Relaxed structures: Pm-3m CuAu3(111) on I4122 CdAs2(110)

4 cells of CuAu3(111) on 4 of CdAs2(110), with [1-21] along [001]; the film is strained by +0.0% and −4.0% in the plane and +2.6% along its normal. The learned potential PET-MAD placed the film on the substrate, for up to three pairs of terminations. DFT then relaxed up to 6 Å on each side of the interface, with the rest of the substrate held and the rest of the film rigid, and the same atoms of each slab alone.

The interface (64 As, 60 Au, 32 Cd and 20 Cu atoms), relaxed in r2SCAN+rVV10:
176
Lattice="9.4017 0 0 0 11.3092 0 0 0 48" pbc="T T F"
Cd 0.021 11.258 7.452
Cd 4.722 11.258 7.452
As 0.635 4.64 8.791
As 5.336 4.64 8.791
As 4.064 6.673 8.788
As 8.765 6.673 8.788
As 1.862 1.122 8.919
As 6.563 1.122 8.919
As 2.836 10.188 8.933
As 7.537 10.188 8.933
Cd 3.63 2.998 9.967
Cd 8.331 2.998 9.967
Cd 1.07 8.304 9.974
Cd 5.77 8.304 9.974
As 0.577 1.075 10.996
As 5.278 1.075 10.996
As 1.734 4.602 10.961
As 6.435 4.602 10.961
As 2.966 6.702 10.961
As 7.666 6.702 10.961
As 4.131 10.235 11.006
As 8.832 10.235 11.006
Cd 2.35 0 12.74
Cd 7.051 0 12.74
Cd 0 5.655 12.74
Cd 4.701 5.655 12.74
As 4.113 1.071 14.496
As 8.814 1.071 14.496
As 2.938 4.583 14.496
As 7.639 4.583 14.496
As 1.763 6.726 14.496
As 6.464 6.726 14.496
As 0.588 10.238 14.496
As 5.288 10.238 14.496
Cd 1.175 2.827 15.567
Cd 5.876 2.827 15.567
Cd 3.526 8.482 15.567
Cd 8.226 8.482 15.567
As 2.938 1.071 16.639
As 7.639 1.071 16.639
As 4.113 4.583 16.639
As 8.814 4.583 16.639
As 0.588 6.726 16.639
As 5.288 6.726 16.639
As 1.763 10.238 16.639
As 6.464 10.238 16.639
Cd 0 0 18.395
Cd 4.701 0 18.395
Cd 2.35 5.655 18.395
Cd 7.051 5.655 18.395
As 1.763 1.071 20.15
As 6.464 1.071 20.15
As 0.588 4.583 20.15
As 5.288 4.583 20.15
As 4.113 6.726 20.15
As 8.814 6.726 20.15
As 2.938 10.238 20.15
As 7.639 10.238 20.15
Cd 3.526 2.827 21.222
Cd 8.226 2.827 21.222
Cd 1.175 8.482 21.222
Cd 5.876 8.482 21.222
As 0.588 1.071 22.293
As 5.288 1.071 22.293
As 1.763 4.583 22.293
As 6.464 4.583 22.293
As 2.938 6.726 22.293
As 7.639 6.726 22.293
As 4.113 10.238 22.293
As 8.814 10.238 22.293
Cd 4.675 5.594 23.994
Cd 9.37 5.584 23.976
Cd 2.374 0.055 24.126
Cd 7.075 0.065 24.119
As 1.772 6.775 25.561
As 6.491 6.774 25.571
As 2.895 4.6 25.738
As 7.566 4.567 25.672
As 0.556 10.323 25.918
As 8.818 1.15 25.97
As 4.111 1.155 26.014
As 5.333 10.374 26.015
Cd 3.424 8.668 26.673
Cd 8.071 8.655 26.87
Cd 1.275 2.795 26.998
Cd 5.889 2.868 27.111
As 0.456 6.832 27.612
As 8.876 4.626 27.747
As 5.233 6.865 27.657
As 4.059 4.707 27.894
As 1.755 10.218 28.102
As 2.904 1.041 28.186
As 7.643 1.121 28.186
As 6.49 10.297 28.231
Cd 2.529 6.769 29.112
Cd 6.973 5.687 29.178
Au 3.931 0.576 30.58
Au 8.676 0.704 30.616
Cu 6.203 10.463 30.746
Au 3.87 8.974 30.81
Au 1.554 10.494 30.83
Au 6.269 2.005 30.894
Au 3.931 3.347 30.943
Au 8.621 3.523 30.947
Au 8.591 9.208 30.938
Cu 1.58 2.05 31.036
Au 1.623 4.8 30.999
Au 6.321 7.729 30.991
Au 8.775 6.334 31.115
Au 4.103 6.196 31.183
Cu 1.553 7.785 31.301
Cu 6.26 4.657 31.389
Au 4.708 10.534 33.105
Au 7.073 0.53 33.227
Au 2.375 0.592 33.243
Au 9.398 1.915 33.243
Cu 0.012 10.51 33.223
Cu 4.707 1.944 33.259
Au 7.067 3.305 33.431
Au 2.312 3.386 33.358
Au 4.657 4.76 33.449
Cu 9.367 4.795 33.376
Au 2.311 6.235 33.397
Au 7.021 6.253 33.392
Cu 4.673 7.711 33.396
Au 9.367 7.733 33.419
Au 7.005 9.085 33.36
Au 2.369 9.153 33.386
Au 0.688 0.586 35.695
Au 5.388 0.586 35.695
Au 3.038 1.999 35.695
Cu 7.739 1.999 35.695
Au 0.688 3.413 35.695
Au 5.388 3.413 35.695
Cu 3.038 4.827 35.695
Au 7.739 4.827 35.695
Au 0.688 6.24 35.695
Au 5.388 6.24 35.695
Au 3.038 7.654 35.695
Cu 7.739 7.654 35.695
Au 0.688 9.068 35.695
Au 5.388 9.068 35.695
Cu 3.038 10.481 35.695
Au 7.739 10.481 35.695
Au 3.793 0.577 38.058
Au 8.49 0.591 38.057
Cu 1.441 1.999 38.084
Au 6.149 2.001 38.059
Au 3.789 3.419 38.057
Au 8.494 3.404 38.058
Au 1.448 4.829 38.059
Cu 6.142 4.827 38.084
Au 3.793 6.231 38.058
Au 8.49 6.246 38.057
Cu 1.441 7.654 38.084
Au 6.149 7.656 38.059
Au 3.789 9.073 38.057
Au 8.494 9.059 38.058
Au 1.448 10.483 38.059
Cu 6.142 10.481 38.084
Cu 4.554 2.002 40.298
Cu 9.255 4.83 40.298
Cu 4.554 7.657 40.298
Cu 9.255 10.484 40.298
Au 2.197 0.601 40.513
Au 6.897 0.573 40.513
Au 9.262 2 40.52
Au 2.196 3.4 40.513
Au 6.898 3.428 40.513
Au 4.561 4.827 40.52
Au 6.897 6.228 40.513
Au 2.197 6.255 40.513
Au 9.262 7.655 40.52
Au 2.196 9.055 40.513
Au 6.898 9.083 40.513
Au 4.561 10.482 40.52

The strained slab of Pm-3m CuAu3(111) alone (60 Au and 20 Cu atoms), relaxed in r2SCAN+rVV10:
80
Lattice="9.4017 0 0 0 11.3092 0 0 0 23.04" pbc="T T F"
Au 4 0.607 6.782
Au 8.701 0.566 6.782
Au 6.337 2 6.764
Au 4.001 3.393 6.782
Au 8.701 3.434 6.782
Au 1.636 4.827 6.764
Au 8.702 6.22 6.782
Au 4 6.261 6.782
Au 6.337 7.654 6.764
Au 4.001 9.047 6.782
Au 8.701 9.089 6.782
Au 1.636 10.481 6.765
Cu 1.644 2 6.951
Cu 6.345 4.827 6.951
Cu 1.644 7.655 6.951
Cu 6.345 10.482 6.951
Au 2.377 0.58 9.182
Au 7.077 0.595 9.181
Au 0.022 2.001 9.175
Cu 4.725 2.002 9.158
Au 2.376 3.422 9.181
Au 7.077 3.408 9.182
Cu 0.024 4.828 9.157
Au 4.722 4.828 9.176
Au 2.376 6.235 9.181
Au 7.077 6.249 9.181
Au 0.021 7.656 9.176
Cu 4.725 7.656 9.158
Au 2.376 9.077 9.181
Au 7.077 9.062 9.181
Cu 0.024 10.483 9.159
Au 4.722 10.483 9.175
Au 0.742 0.589 11.519
Au 5.443 0.589 11.519
Au 3.093 2.002 11.519
Cu 7.794 2.002 11.519
Au 0.742 3.416 11.519
Au 5.443 3.416 11.519
Cu 3.093 4.83 11.519
Au 7.794 4.83 11.519
Au 0.742 6.243 11.519
Au 5.443 6.243 11.519
Au 3.093 7.657 11.519
Cu 7.794 7.657 11.519
Au 0.742 9.071 11.519
Au 5.443 9.071 11.519
Cu 3.093 10.484 11.519
Au 7.794 10.484 11.519
Au 3.848 0.58 13.882
Au 8.545 0.595 13.881
Cu 1.496 2.002 13.908
Au 6.204 2.005 13.882
Au 3.844 3.422 13.881
Au 8.549 3.407 13.882
Au 1.503 4.832 13.882
Cu 6.197 4.83 13.908
Au 3.848 6.234 13.882
Au 8.545 6.249 13.881
Cu 1.496 7.657 13.908
Au 6.204 7.659 13.882
Au 3.844 9.076 13.881
Au 8.549 9.062 13.882
Au 1.503 10.486 13.882
Cu 6.197 10.484 13.908
Cu 4.609 2.005 16.122
Cu 9.31 4.833 16.122
Cu 4.609 7.66 16.122
Cu 9.31 10.487 16.122
Au 2.252 0.604 16.336
Au 6.951 0.576 16.337
Au 9.316 2.003 16.343
Au 2.251 3.404 16.337
Au 6.953 3.431 16.336
Au 4.616 4.831 16.343
Au 6.951 6.231 16.337
Au 2.252 6.259 16.336
Au 9.316 7.658 16.343
Au 2.251 9.058 16.337
Au 6.953 9.086 16.336
Au 4.616 10.485 16.343
